Relaxed structures: GaSb/In0.0625Al0.9375As on In0.535Al0.465As(110)

Each layer is strained to the substrate's lattice, and an alloy is one quasirandom cell.

Bulk GaSb, strained in its (110) plane (GaSb), relaxed in r2SCAN+rVV10:
{"group": "Imm2", "cell": {"a": 4.166, "b": 4.421, "c": 5.891}, "sites": [["Ga", "2a", 0, 0, 0.005], ["Sb", "2b", 0, 0.5, 0.245]]}

Bulk In0.0625Al0.9375As, strained in its (110) plane (In0.0625Al0.9375As), relaxed in r2SCAN+rVV10:
{"group": "Pmm2", "cell": {"a": 7.905, "b": 8.331, "c": 11.782}, "sites": [["Al", "1a", 0, 0, 0.4987], ["Al", "1b", 0, 0.5, 0.4985], ["Al", "1b", 0, 0.5, 0.9983], ["Al", "1c", 0.5, 0, 0.4988], ["Al", "1c", 0.5, 0, 0.9997], ["Al", "1d", 0.5, 0.5, 0.4979], ["Al", "1d", 0.5, 0.5, 0.9987], ["Al", "4i", 0.2515, 0.2515, 0.2504], ["Al", "4i", 0.2524, 0.2519, 0.7465], ["As", "2e", 0.2501, 0, 0.6265], ["As", "2e", 0.261, 0, 0.1338], ["As", "2f", 0.2499, 0.5, 0.1266], ["As", "2f", 0.2518, 0.5, 0.6246], ["As", "2g", 0, 0.2502, 0.3768], ["As", "2g", 0, 0.2624, 0.8691], ["As", "2h", 0.5, 0.2496, 0.8769], ["As", "2h", 0.5, 0.2512, 0.3783], ["In", "1a", 0, 0, 0.9965]]}

A superlattice of the two layers (30 Al, 32 As, 32 Ga, 2 In and 32 Sb atoms), relaxed in r2SCAN:
128
Lattice="8.3311 0 0 0 11.782 0 0 0 33.4946" pbc="T T T"
Ga 4.166 0.099 1.032
Ga 0 5.99 1.03
Ga 4.166 5.992 1.036
Ga 0 0.098 1.057
Sb 2.084 4.424 1.082
Sb 6.247 4.424 1.082
Sb 2.082 10.315 1.085
Sb 6.249 10.315 1.085
Sb 0 1.503 3.284
Sb 4.166 1.498 3.272
Ga 2.084 3.046 3.314
Ga 6.247 3.046 3.314
Sb 0 7.388 3.272
Sb 4.166 7.388 3.276
Ga 2.084 8.932 3.314
Ga 6.248 8.932 3.314
Ga 0 0.09 5.496
Ga 4.166 0.09 5.497
Sb 2.083 4.448 5.526
Sb 6.248 4.448 5.526
Ga 0 5.982 5.497
Ga 4.166 5.981 5.495
Sb 2.083 10.337 5.525
Sb 6.249 10.337 5.525
Sb 0 1.504 7.706
Sb 4.166 1.499 7.718
Ga 2.084 3.034 7.737
Ga 6.247 3.034 7.737
Sb 0 7.388 7.719
Sb 4.166 7.389 7.713
Ga 2.083 8.92 7.736
Ga 6.248 8.92 7.736
Ga 0 0.085 9.907
Ga 4.166 0.086 9.933
Ga 0 5.978 9.938
Ga 4.166 5.979 9.927
Sb 2.082 10.336 9.948
Sb 6.249 10.336 9.948
Sb 2.084 4.444 9.953
Sb 6.248 4.444 9.953
Sb 0 1.49 12.114
Sb 4.166 7.405 12.128
Sb 4.166 1.492 12.151
Ga 2.081 3.024 12.167
Ga 6.25 3.024 12.167
Sb 0 7.392 12.152
Ga 2.079 8.932 12.172
Ga 6.252 8.932 12.172
Ga 0 0.086 14.32
Ga 4.166 5.981 14.319
Ga 4.166 0.094 14.371
Sb 2.089 4.443 14.381
Sb 6.243 4.443 14.381
Ga 0 5.981 14.365
Sb 2.085 10.326 14.406
Sb 6.246 10.326 14.406
Sb 0 1.554 16.482
Sb 4.166 1.471 16.608
Ga 2.104 3.068 16.635
Ga 6.227 3.068 16.635
Sb 4.166 7.312 16.569
Sb 0 7.355 16.603
Ga 2.104 8.894 16.627
Ga 6.227 8.894 16.627
As 2.083 4.401 18.716
As 6.248 4.401 18.716
Al 4.166 5.78 18.747
As 2.181 10.203 18.704
As 6.15 10.203 18.704
In 0 11.673 18.701
Al 0 5.784 18.753
Al 4.166 11.671 18.752
As 4.166 1.445 20.681
Al 2.093 2.883 20.673
Al 6.238 2.883 20.673
As 0 7.335 20.681
As 4.166 7.312 20.691
Al 2.097 8.732 20.674
Al 6.234 8.732 20.674
As 0 1.523 20.754
As 2.092 4.405 22.63
As 6.24 4.405 22.63
Al 0 5.825 22.647
Al 4.166 5.813 22.646
As 2.081 10.28 22.627
As 6.251 10.28 22.627
Al 0 11.725 22.642
Al 4.166 11.713 22.646
As 0 1.521 24.538
As 4.166 1.442 24.617
Al 2.094 2.899 24.595
Al 6.237 2.899 24.595
As 0 7.333 24.615
As 4.166 7.309 24.606
Al 2.098 8.746 24.586
Al 6.233 8.746 24.586
As 2.083 4.389 26.58
As 6.248 4.389 26.58
Al 0 5.824 26.587
Al 4.166 5.819 26.592
As 2.186 10.19 26.58
As 6.145 10.19 26.58
In 0 11.694 26.613
Al 4.166 11.713 26.589
As 4.166 1.446 28.562
Al 2.096 2.903 28.568
Al 6.235 2.903 28.568
As 0 7.328 28.563
As 4.166 7.296 28.588
Al 2.1 8.736 28.566
Al 6.231 8.736 28.566
As 0 1.531 28.686
As 2.088 4.404 30.532
As 6.243 4.404 30.532
Al 0 5.813 30.534
As 2.081 10.285 30.504
As 6.25 10.285 30.504
Al 4.166 11.701 30.525
Al 4.166 5.808 30.563
Al 0 11.706 30.564
Al 2.081 2.837 32.443
Al 6.25 2.837 32.443
Al 2.081 8.741 32.437
Al 6.25 8.741 32.437
As 0 1.454 32.503
As 4.166 1.458 32.466
As 0 7.357 32.468
As 4.166 7.366 32.481
